Relaxed surfaces of SnGeHf2Ru4 (P4/mmm)

Miller indices refer to the conventional cell with roughly a = 4.5 Å, c = 6.4 Å. A slab's termination, or an adsorbate's site, needn't be the most stable one. Unless it was free, the lattice is the bulk crystal's, which may come from another functional.

A (100) slab (3 Ge, 6 Hf, 12 Ru and 3 Sn atoms), relaxed in r2SCAN with the first 8 atoms held:
24
Lattice="4.461 0 0 0 6.3185 0 0 0 26.1526" pbc="T T F"
Sn 0 0 11.961
Ru 2.231 1.62 11.961
Hf 0 3.159 11.961
Ru 2.231 4.698 11.961
Hf 2.231 0 14.192
Ru 0 1.62 14.192
Ge 2.231 3.159 14.192
Ru 0 4.698 14.192
Sn 0 0 7.29
Hf 0 3.159 7.521
Ru 2.231 1.573 7.669
Ru 2.231 4.745 7.669
Hf 2.231 0 9.731
Ru 0 1.634 9.715
Ge 2.231 3.159 9.716
Ru 0 4.685 9.715
Ru 2.231 1.593 16.44
Hf 0 3.159 16.41
Ru 2.231 4.726 16.44
Sn 0 0 16.467
Ru 0 1.71 18.569
Ru 0 4.609 18.569
Hf 2.231 0 18.685
Ge 2.231 3.159 18.669

A (112) slab (5 Ge, 10 Hf, 20 Ru and 5 Sn atoms), relaxed in r2SCAN:
40
Lattice="6.3089 0 0 0 8.9289 0 0 0 23.9862" pbc="T T F"
Sn 0 4.485 7.255
Hf 3.154 0.003 7.512
Hf 3.154 4.484 7.539
Ru 1.462 2.171 7.627
Ru 4.847 2.171 7.627
Ge 0 8.918 7.581
Ru 1.537 6.755 7.682
Ru 4.772 6.755 7.682
Sn 3.154 2.243 9.733
Ge 3.154 6.712 9.721
Ru 1.607 8.907 9.738
Ru 4.701 8.907 9.738
Hf 0 2.264 9.781
Ru 1.591 4.504 9.751
Ru 4.718 4.504 9.751
Hf 0 6.688 9.77
Sn 0 0.014 11.993
Hf 3.154 0.014 11.993
Ru 1.588 2.287 12.027
Ru 4.721 2.287 12.027
Ge 0 4.478 11.993
Hf 3.154 4.478 11.993
Ru 1.588 6.67 11.959
Ru 4.721 6.67 11.959
Ru 1.607 0.049 14.248
Ru 4.701 0.049 14.248
Hf 0 2.268 14.216
Ru 1.591 4.452 14.236
Ru 4.718 4.452 14.236
Hf 0 6.692 14.205
Ge 3.154 2.244 14.265
Sn 3.154 6.713 14.253
Ru 1.537 2.202 16.304
Ru 4.772 2.202 16.304
Ge 0 0.038 16.405
Hf 3.154 4.472 16.448
Ru 1.462 6.785 16.359
Ru 4.847 6.785 16.359
Hf 3.154 0.024 16.474
Sn 0 4.471 16.731

A (113) slab (12 Ge, 24 Hf, 48 Ru and 12 Sn atoms), relaxed in r2SCAN:
96
Lattice="6.3089 0 0 0 22.7577 0 0 0 25.5097" pbc="T T F"
Sn 0 0.146 7.42
Hf 3.154 0.243 7.653
Ru 1.563 2.258 8.136
Ru 4.745 2.258 8.136
Ru 1.512 13.684 8.223
Ru 4.797 13.684 8.223
Ge 0 4.397 8.436
Hf 3.154 4.449 8.367
Ge 3.154 15.663 8.417
Hf 0 15.76 8.37
Ru 1.469 6.503 8.91
Ru 4.84 6.503 8.91
Ru 1.704 17.803 8.902
Ru 4.605 17.803 8.902
Sn 0 8.82 8.959
Sn 3.154 20.085 9.043
Hf 0 20.047 9.18
Hf 3.154 8.797 9.262
Ru 1.584 22.305 9.673
Ru 4.725 22.305 9.673
Ru 1.517 10.937 9.786
Ru 4.792 10.937 9.786
Hf 3.154 13.069 10.093
Hf 0 1.736 10.166
Ge 3.154 1.796 10.167
Ge 0 13.097 10.161
Ru 1.604 3.932 10.545
Ru 4.705 3.932 10.545
Ru 1.557 15.284 10.565
Ru 4.752 15.284 10.565
Hf 0 6.173 11.045
Sn 3.154 6.158 10.994
Sn 0 17.511 10.981
Hf 3.154 17.505 11.039
Ru 1.59 8.37 11.426
Ru 4.719 8.37 11.426
Ru 1.551 19.756 11.418
Ru 4.757 19.756 11.418
Ge 3.154 10.526 11.798
Hf 0 10.467 11.881
Ge 0 21.887 11.891
Hf 3.154 21.864 11.861
Ru 1.593 1.282 12.277
Ru 4.716 1.282 12.277
Ru 1.574 12.663 12.289
Ru 4.735 12.663 12.289
Hf 0 14.869 12.742
Sn 0 3.524 12.758
Hf 3.154 3.527 12.768
Sn 3.154 14.872 12.752
Ru 1.581 5.733 13.221
Ru 4.728 5.733 13.221
Ru 1.562 17.114 13.232
Ru 4.747 17.114 13.232
Hf 3.154 7.929 13.628
Hf 0 19.29 13.648
Ge 3.154 19.266 13.619
Ge 0 7.87 13.712
Ru 1.564 10.026 14.084
Ru 4.744 10.026 14.084
Ru 1.603 21.398 14.091
Ru 4.706 21.398 14.091
Hf 0 0.891 14.471
Sn 3.154 0.885 14.528
Sn 0 12.238 14.516
Hf 3.154 12.223 14.465
Ru 1.598 3.112 14.944
Ru 4.711 3.112 14.944
Ru 1.55 14.464 14.965
Ru 4.759 14.464 14.965
Ge 3.154 5.299 15.349
Ge 0 16.6 15.343
Hf 3.154 16.66 15.344
Hf 0 5.327 15.417
Ru 1.638 7.459 15.724
Ru 4.671 7.459 15.724
Ru 1.57 18.849 15.837
Ru 4.739 18.849 15.837
Hf 0 9.599 16.248
Hf 3.154 21.106 16.33
Sn 0 21.069 16.467
Ru 1.45 0.593 16.608
Ru 4.859 0.593 16.608
Sn 3.154 9.576 16.551
Ru 1.686 11.893 16.6
Ru 4.623 11.893 16.6
Hf 3.154 2.636 17.14
Ge 0 2.733 17.093
Hf 0 13.947 17.142
Ge 3.154 13.999 17.074
Ru 1.642 4.712 17.287
Ru 4.666 4.712 17.287
Ru 1.591 16.138 17.373
Ru 4.718 16.138 17.373
Hf 0 18.153 17.857
Sn 3.154 18.25 18.089

A (111) slab (8 Ge, 16 Hf, 32 Ru and 8 Sn atoms), relaxed in r2SCAN:
64
Lattice="6.3089 0 0 0 14.1244 0 0 0 26.2891" pbc="T T F"
Hf 0 2.678 7.625
Ge 3.154 2.62 7.73
Ru 1.583 0.792 8.383
Ru 4.726 0.792 8.383
Ru 1.701 7.885 8.501
Ru 4.608 7.885 8.501
Sn 3.154 12.655 8.627
Sn 0 5.779 8.706
Hf 3.154 5.769 8.884
Hf 0 12.651 8.926
Ru 1.543 3.581 9.546
Ru 4.766 3.581 9.546
Ru 1.699 10.58 9.662
Ru 4.61 10.58 9.662
Ge 0 1.406 10.34
Hf 0 8.52 10.313
Hf 3.154 1.42 10.382
Ge 3.154 8.5 10.437
Ru 1.577 6.385 11.03
Ru 4.732 6.385 11.03
Ru 1.566 13.45 11.012
Ru 4.743 13.45 11.012
Sn 3.154 4.248 11.721
Hf 0 4.273 11.712
Sn 0 11.278 11.693
Hf 3.154 11.333 11.704
Ru 1.57 2.102 12.435
Ru 4.739 2.102 12.435
Ru 1.578 9.14 12.456
Ru 4.731 9.14 12.456
Hf 0 0.006 13.129
Ge 0 7.087 13.14
Ge 3.154 14.116 13.149
Hf 3.154 7.074 13.16
Ru 1.576 12.064 13.833
Ru 4.733 12.064 13.833
Ru 1.585 4.977 13.854
Ru 4.724 4.977 13.854
Sn 0 2.831 14.568
Hf 3.154 2.806 14.577
Hf 0 9.871 14.585
Sn 3.154 9.925 14.596
Ru 1.578 0.694 15.259
Ru 4.731 0.694 15.259
Ru 1.589 7.754 15.277
Ru 4.72 7.754 15.277
Hf 0 5.66 15.907
Ge 3.154 5.674 15.949
Ge 0 12.703 15.852
Hf 3.154 12.684 15.977
Ru 1.456 10.623 16.627
Ru 4.853 10.623 16.627
Ru 1.612 3.498 16.743
Ru 4.697 3.498 16.743
Hf 0 1.311 17.405
Hf 3.154 8.553 17.363
Sn 3.154 1.3 17.583
Sn 0 8.549 17.662
Ru 1.454 13.319 17.788
Ru 4.855 13.319 17.788
Ru 1.571 6.288 17.906
Ru 4.738 6.288 17.906
Ge 0 4.459 18.56
Hf 3.154 4.402 18.665
